Relaxed surfaces of SiCuHgAs3K2 (Pm)

Miller indices refer to the conventional cell with roughly a = 7.1 Å, b = 5.2 Å, c = 7.2 Å, beta = 119.3°. A slab's termination, or an adsorbate's site, needn't be the most stable one. Unless it was free, the lattice is the bulk crystal's, which may come from another functional.

A (010) slab (9 As, 3 Cu, 3 Hg, 6 K and 3 Si atoms), relaxed in r2SCAN+rVV10 with the first 10 atoms held:
24
Lattice="7.1221 0 0 -3.5461 6.2487 0 0 0 31.2775" pbc="T T F"
K 2.477 0.092 13.019
K -1.26 2.233 13.019
As 4.844 0.24 15.639
As 1.25 1.9 15.639
Cu 3.555 2.178 15.639
Hg 0.149 4.214 15.639
As 4.62 4.234 15.639
Si 3.563 6.245 15.639
K 2.477 0.092 18.258
K -1.26 2.233 18.258
K 5.614 2.248 8.083
As 1.245 1.846 10.01
Cu 3.506 2.119 10.445
Hg 0.12 4.165 10.381
Si 3.563 6.209 10.383
As 4.839 0.183 10.5
As 4.582 4.185 10.591
As 1.255 1.997 20.67
Si -0.022 0.105 20.932
As 4.835 0.314 20.885
Cu 3.567 2.285 20.878
Hg 0.083 4.261 20.911
As 4.587 4.334 21.251
K 2.555 0.356 23.229

A (010) slab (18 As, 6 Cu, 6 Hg, 12 K and 6 Si atoms), relaxed in r2SCAN+rVV10 with the first 20 atoms held:
48
Lattice="7.1995 0 0 0.1245 12.3629 0 0 0 31.2775" pbc="T T F"
K 1.312 2.202 13.019
K 4.972 4.078 13.019
K 4.974 8.384 13.019
K 1.435 10.259 13.019
Si 7.19 0.01 15.639
Hg 3.732 1.964 15.639
As 6.276 2.096 15.639
Cu 0.118 4.178 15.639
As 2.432 4.275 15.639
As 5.932 6.041 15.639
Si 3.652 6.191 15.639
Hg 0.194 8.145 15.639
As 2.739 8.278 15.639
Cu 3.78 10.359 15.639
As 6.094 10.456 15.639
As 2.394 12.222 15.639
K 1.312 2.202 18.258
K 4.972 4.078 18.258
K 4.974 8.384 18.258
K 1.435 10.259 18.258
K 4.906 3.637 8.037
K 4.788 8.63 8.109
As 5.902 6.012 10.027
As 2.313 12.079 10.117
As 2.403 4.153 10.234
Cu 0.074 4.122 10.31
Si 3.607 6.079 10.358
Hg 0.145 8.172 10.374
Si 7.269 12.32 10.367
Hg 3.656 1.748 10.478
As 6.223 2.034 10.548
Cu 3.681 10.263 10.503
As 2.681 8.151 10.598
As 6.003 10.436 10.564
As 6.219 1.97 20.68
As 2.341 4.254 20.713
As 2.686 8.215 20.73
Cu 7.219 4.081 20.774
Hg 0.118 7.929 20.8
Hg 3.683 1.991 20.903
Si 3.607 6.139 20.91
Si 7.269 12.261 20.919
Cu 3.736 10.304 20.968
As 6.065 10.334 21.044
As 5.85 5.898 21.16
As 2.364 12.193 21.25
K 1.126 2.449 23.168
K 1.369 9.819 23.24

A (010) slab (9 As, 3 Cu, 3 Hg, 6 K and 3 Si atoms), relaxed in r2SCAN+rVV10 with the first 8 atoms held:
24
Lattice="7.1221 0 0 -3.5461 6.2487 0 0 0 28.6579" pbc="T T F"
K 2.477 0.092 13.019
K -1.26 2.233 13.019
As 4.844 0.24 15.639
As 1.25 1.9 15.639
Cu 3.555 2.178 15.639
Hg 0.149 4.214 15.639
As 4.62 4.234 15.639
Si 3.563 6.245 15.639
K 2.487 0.002 7.889
K -1.143 2.104 7.908
As 4.617 4.194 10.135
As 4.864 0.184 10.334
As 1.27 1.859 10.266
Cu 3.578 2.13 10.352
Hg 0.141 4.164 10.412
Si 3.586 6.198 10.526
K 2.456 0.107 18.338
K -1.258 2.229 18.334
As 4.48 4.296 20.692
As 1.195 1.983 20.807
As 4.779 0.266 20.877
Si 7.055 0.087 21.132
Cu 3.505 2.214 21.072
Hg -0.035 4.254 21.105

A (11-1) slab (9 As, 3 Cu, 3 Hg, 6 K and 3 Si atoms), relaxed in r2SCAN+rVV10 with the first 8 atoms held:
24
Lattice="7.1995 0 0 -3.5375 8.103 0 0 0 26.2042" pbc="T T F"
As 2.614 0.271 11.777
Hg 0.07 0.17 11.862
K 1.31 3.476 12.494
Si -0.01 6.782 13.126
As 2.27 6.668 13.223
K 4.85 2.046 13.707
Cu 3.656 5.247 14.428
As -1.23 5.32 14.365
As -0.821 5.088 7.636
Hg 4.04 4.49 8.27
K 1.451 0.112 8.448
Si -0.079 3.415 8.977
As 2.171 3.275 9.36
K 1.312 6.605 9.855
As 5.992 1.747 10.068
Cu 3.692 1.803 10.369
As 2.544 3.737 15.78
Hg 0.002 3.454 15.918
K 1.412 6.91 16.481
Si 3.398 1.93 16.908
Cu 0.305 0.945 17.378
As 5.621 2.175 17.521
K 4.798 5.365 17.787
As 2.383 0.211 17.852

A (10-1) slab (9 As, 3 Cu, 3 Hg, 6 K and 3 Si atoms), relaxed in r2SCAN+rVV10 with the first 8 atoms held:
24
Lattice="5.2392 0 0 0 7.1995 0 0 0 32.2291" pbc="T T F"
K 2.62 6.012 13.961
As 0 1.048 14.067
Hg 0 3.592 14.2
Si 0 0.134 16.154
As 0 5.054 16.304
As 0 1.355 18.071
Cu 0 3.668 18.167
K 2.62 6.014 18.268
As 0 4.48 7.719
K 2.62 2.379 7.934
Hg 0 6.823 8.55
Si 0 3.778 9.879
As 0 1.503 10.183
As 0 4.899 11.851
Cu 0 0.011 11.976
K 2.62 2.392 12.159
K 2.62 2.507 20.208
As 0 4.732 20.223
Hg 0 0.049 20.438
As 0 1.641 22.42
Si 0 3.94 22.382
Cu 0 6.94 23.63
As 0 4.83 24.418
K 2.62 2.572 24.497

A (011) slab (9 As, 3 Cu, 3 Hg, 6 K and 3 Si atoms), relaxed in r2SCAN+rVV10 with the first 8 atoms held:
24
Lattice="7.1221 0 0 -3.5461 8.1544 0 0 0 26.9632" pbc="T T F"
Hg 0.149 3.229 11.795
As 4.62 3.244 11.807
K 5.862 0.028 12.529
Si 3.563 4.785 13.1
As 1.298 4.972 13.256
As -2.297 6.244 14.323
Cu 0.008 6.457 14.501
K -1.069 3.176 15.169
As -2.73 6.618 7.537
Hg -0.379 7.331 7.955
K 5.489 3.432 8.432
Si 0.065 0.051 8.97
As 4.951 0.187 9.353
As 1.265 1.609 10.136
Cu 3.549 1.685 10.459
K -1.101 6.587 11.207
Hg -3.417 7.991 15.868
As 1.084 7.883 16.004
K 2.346 4.636 16.498
Si 3.706 1.434 17.235
As 1.433 1.299 17.53
Cu -0.276 2.649 18.109
As 4.652 3.093 18.443
K 2.452 8.014 19.227

A (110) slab (9 As, 3 Cu, 3 Hg, 6 K and 3 Si atoms), relaxed in r2SCAN+rVV10 with the first 8 atoms held:
24
Lattice="7.1848 0 0 3.5152 8.1127 0 0 0 26.9832" pbc="T T F"
K 2.564 1.687 11.78
Cu 3.655 4.932 12.467
As 8.518 4.806 12.573
K 6.042 0.012 13.196
As 4.917 3.449 13.72
Si 7.188 3.394 13.767
As 1.036 1.838 15.084
Hg 3.591 1.696 15.203
K 5.93 6.457 7.781
As 1.125 1.617 8.341
Cu 3.3 1.104 8.775
K 2.285 4.553 9.385
As 8.512 7.867 9.435
Si 0.085 0.081 9.635
As 4.519 6.511 10.935
Hg 7.058 6.389 11.204
K 2.457 5.014 15.752
Cu 0.188 0.11 16.435
As 5.058 0.165 16.593
As 5.163 6.514 17.081
K 6.208 3.255 17.608
Si 7.286 6.888 17.878
Hg 3.315 6.129 18.765
As 8.146 5.511 19.427
